Relaxed structures: Pm-3m ScF3(100) on Pm-3m BaSnO3(100)

2 cells of ScF3(100) on 2 of BaSnO3(100), with [01-1] along [011]; the film is strained by +2.3% and +2.3% in the plane and −0.2% along its normal. The learned potential PET-MAD placed the film on the substrate, for up to three pairs of terminations. DFT then relaxed up to 6 Å on each side of the interface, with the rest of the substrate held and the rest of the film rigid, and the same atoms of each slab alone.

The strained slab of Pm-3m ScF3(100) alone (30 F and 10 Sc atoms), relaxed in r2SCAN+rVV10:
40
Lattice="4.1233 4.1233 0 -4.1233 4.1233 0 0 0 33.6" pbc="T T F"
F -1.583 1.583 6.808
Sc 2.543 5.701 8.638
F 0.539 1.577 8.701
F 2.545 3.583 8.7
F -1.58 3.696 8.707
F 0.425 5.701 8.706
Sc -1.579 5.7 8.854
F -1.584 5.704 10.781
F 2.543 5.698 10.767
F 0.479 1.574 12.778
F -1.582 3.636 12.778
F 2.541 3.636 12.778
Sc -1.582 5.697 12.778
F 0.479 5.697 12.778
Sc 2.541 5.697 12.778
F -1.582 5.697 14.789
F 2.541 5.697 14.789
F 0.479 1.574 16.8
F -1.582 3.636 16.8
F 2.541 3.636 16.8
Sc -1.582 5.697 16.8
F 0.479 5.697 16.8
Sc 2.541 5.697 16.8
F -1.582 5.697 18.811
F 2.541 5.697 18.811
F 0.479 1.574 20.822
F -1.582 3.636 20.822
F 2.541 3.636 20.822
Sc -1.582 5.697 20.822
F 0.479 5.697 20.822
Sc 2.541 5.697 20.822
F -1.583 1.583 22.813
F -1.585 5.701 22.831
Sc 2.54 5.695 24.739
F 0.421 1.573 24.913
F -1.586 3.576 24.925
F 2.539 3.694 24.904
F 0.538 5.696 24.911
Sc -1.583 5.696 24.989
F -1.584 5.732 26.814

The interface (10 Ba, 30 F, 30 O, 10 Sc and 10 Sn atoms), relaxed in r2SCAN+rVV10:
90
Lattice="4.1233 4.1233 0 -4.1233 4.1233 0 0 0 53.76" pbc="T T F"
O -0.001 2.059 6.588
Sn 2.06 2.06 6.607
O -2.059 4.122 6.588
O 2.064 4.122 6.588
O -0.001 6.182 6.588
Sn 2.06 6.184 6.607
Ba -0.002 4.12 8.579
O -2.062 6.184 8.633
O 2.062 6.184 8.633
Ba -0.002 8.243 8.579
O 0.001 2.061 10.689
O -2.059 4.122 10.69
O 2.064 4.122 10.69
Sn -2.061 6.183 10.695
O 0.001 6.184 10.689
Sn 2.062 6.183 10.695
Ba 0 0 12.749
O -2.062 2.062 12.749
O 2.062 2.062 12.749
Ba 0 4.123 12.749
Sn -2.062 2.062 14.811
O 0 2.062 14.811
Sn 2.062 2.062 14.811
O -2.062 4.123 14.811
O 2.062 4.123 14.811
O 0 6.185 14.811
Ba 0 0 16.873
O -2.062 2.062 16.873
O 2.062 2.062 16.873
Ba 0 4.123 16.873
Sn -2.062 2.062 18.934
O 0 2.062 18.934
Sn 2.062 2.062 18.934
O -2.062 4.123 18.934
O 2.062 4.123 18.934
O 0 6.185 18.934
Ba -0.001 0.004 20.974
O -2.01 2.061 20.997
O 2.009 2.06 20.998
Ba -0.001 4.116 20.974
O -0.001 6.178 22.919
O -0.003 2.061 23.143
O -2.066 4.12 23.055
O 2.062 4.121 23.053
Sn -2.042 6.182 23.076
Sn 2.038 6.182 23.077
Ba -0.005 0.01 24.987
Ba -0.004 4.101 24.987
O -1.892 6.183 25.11
O 1.89 6.181 25.118
F 0.028 2.026 27.07
Sc 0.092 2.024 28.91
F -4.029 4.029 28.882
F 0.094 4.141 28.88
F -2.014 2.022 29.028
F -1.927 6.146 28.983
Sc 0.095 6.147 29.047
F 0.091 2.017 31.001
F 0.073 6.14 30.991
F -1.979 2.014 33
Sc 0.082 2.014 33
F -4.041 4.076 33
F 0.082 4.076 33
F -1.979 6.138 33
Sc 0.082 6.138 33
F 0.082 2.014 35.011
F 0.082 6.138 35.011
F -1.979 2.014 37.021
Sc 0.082 2.014 37.021
F -4.041 4.076 37.021
F 0.082 4.076 37.021
F -1.979 6.138 37.021
Sc 0.082 6.138 37.021
F 0.082 2.014 39.032
F 0.082 6.138 39.032
F -1.979 2.014 41.043
Sc 0.082 2.014 41.043
F -4.041 4.076 41.043
F 0.082 4.076 41.043
F -1.979 6.138 41.043
Sc 0.082 6.138 41.043
F 0.081 2.023 43.035
F 0.08 6.141 43.052
Sc 0.081 2.012 44.96
F -1.921 2.013 45.132
F 0.079 4.016 45.147
F -4.043 4.134 45.126
F -2.038 6.136 45.135
Sc 0.082 6.136 45.21
F 0.081 6.172 47.035
